Relaxed point defects in In3BiSe (P21/m)

Each is one defect in a periodic cell, named by the atoms that it adds and removes. Nearby atoms may have rearranged, and its site needn't be the most stable one. Unless it was free, the lattice is the bulk crystal's, which may come from another functional.

One Se vacancy (Bi12In36Se11), relaxed in r2SCAN+rVV10:
59
Lattice="-3.9482 0 -9.8588 0 -13.2005 0 -17.7086 -13.2005 -9.7294" pbc="T T T"
Bi -19.017 -20.888 -17.493
Bi -19.017 -16.513 -17.493
Bi -19.051 -12.1 -17.472
Se -15.647 -18.701 -16.247
In -18.075 -22.954 -15.209
In -18.075 -14.448 -15.209
In -18.338 -18.701 -15.117
In -14.088 -20.951 -14.403
In -14.088 -16.45 -14.403
Se -16.81 -20.795 -13.345
Se -16.81 -16.606 -13.345
In -17.256 -12.1 -13.304
Bi -13.35 -18.701 -12.036
Bi -13.414 -14.208 -12.017
Bi -13.414 -9.993 -12.017
In -17.261 -22.896 -11.727
In -17.261 -14.506 -11.727
In -10.47 -14.319 -11.671
In -10.47 -9.882 -11.671
In -10.412 -5.5 -11.712
In -17.298 -18.701 -11.633
In -13.031 -20.957 -10.131
In -13.031 -16.444 -10.131
In -6.104 -12.1 -10.124
In -12.993 -12.1 -9.974
In -6.135 -7.706 -10.036
In -6.135 -3.295 -10.036
In -15.441 -23.103 -9.566
In -15.331 -18.701 -9.62
In -15.441 -14.299 -9.566
In -8.556 -14.316 -9.613
In -8.556 -9.885 -9.613
In -8.563 -5.5 -9.597
In -11.185 -16.526 -7.999
In -4.271 -12.1 -8.01
In -11.185 -7.675 -7.999
In -4.25 -7.71 -7.957
In -4.25 -3.29 -7.957
In -11.091 -12.1 -7.879
Bi -8.24 -16.513 -7.671
Bi -8.155 -12.1 -7.707
Bi -8.24 -7.688 -7.671
Se -11.528 -14.344 -6.351
Se -4.738 -14.27 -6.37
Se -11.528 -9.857 -6.351
Se -4.738 -9.931 -6.37
Se -4.708 -5.5 -6.366
In -7.4 -14.262 -5.278
In -7.4 -9.939 -5.278
In -7.361 -5.5 -5.293
In -3.371 -12.1 -4.511
In -3.299 -7.717 -4.516
In -3.299 -3.283 -4.516
Se -5.966 -16.498 -3.436
Se -5.991 -12.1 -3.401
Se -5.966 -7.703 -3.436
Bi -2.539 -14.326 -2.136
Bi -2.539 -9.875 -2.136
Bi -2.518 -5.5 -2.114

One In vacancy (Bi12In35Se12), relaxed in r2SCAN+rVV10:
59
Lattice="-3.9482 0 -9.8588 0 -13.2005 0 -17.7086 -13.2005 -9.7294" pbc="T T T"
Bi -19.171 -20.876 -17.515
Bi -19.171 -16.526 -17.515
Bi -19.055 -12.1 -17.353
Se -15.624 -14.334 -16.173
Se -15.624 -9.867 -16.173
Se -15.624 -18.701 -16.131
In -18.264 -22.996 -15.082
In -18.311 -18.701 -15.141
In -18.264 -14.405 -15.082
In -14.14 -20.949 -14.338
In -14.14 -16.452 -14.338
In -14.205 -12.1 -14.27
Se -16.806 -20.941 -13.236
Se -16.806 -16.46 -13.236
Se -16.873 -12.1 -13.248
Bi -13.4 -18.701 -11.958
Bi -13.417 -14.296 -11.884
Bi -13.417 -9.905 -11.884
In -17.393 -18.701 -11.707
In -10.461 -18.701 -11.702
In -10.463 -14.187 -11.741
In -10.463 -10.014 -11.741
In -17.357 -23.122 -11.617
In -17.357 -14.28 -11.617
In -6.194 -7.733 -10.238
In -6.194 -3.268 -10.238
In -13.09 -20.882 -9.986
In -13.09 -16.519 -9.986
In -13.092 -12.1 -9.946
In -6.104 -12.1 -9.916
In -8.531 -5.5 -9.661
In -15.52 -18.701 -9.615
In -8.589 -14.27 -9.64
In -8.589 -9.931 -9.64
In -15.51 -23.15 -9.495
In -15.51 -14.251 -9.495
In -4.426 -7.654 -8.042
In -4.426 -3.346 -8.042
In -11.182 -16.534 -7.925
In -11.201 -12.1 -7.877
In -11.182 -7.667 -7.925
Bi -8.24 -16.487 -7.739
In -4.279 -12.1 -7.75
Bi -8.24 -7.714 -7.739
Bi -8.27 -12.1 -7.644
Se -4.83 -14.417 -6.371
Se -4.83 -9.784 -6.371
Se -4.832 -5.5 -6.384
In -7.449 -14.265 -5.258
In -7.449 -9.936 -5.258
In -7.464 -5.5 -5.309
In -3.412 -7.899 -4.518
In -3.412 -3.101 -4.518
Se -5.933 -12.1 -3.523
Se -6.052 -16.467 -3.433
Se -6.052 -7.734 -3.433
Bi -2.616 -5.5 -2.3
Bi -2.59 -14.146 -2.178
Bi -2.59 -10.055 -2.178
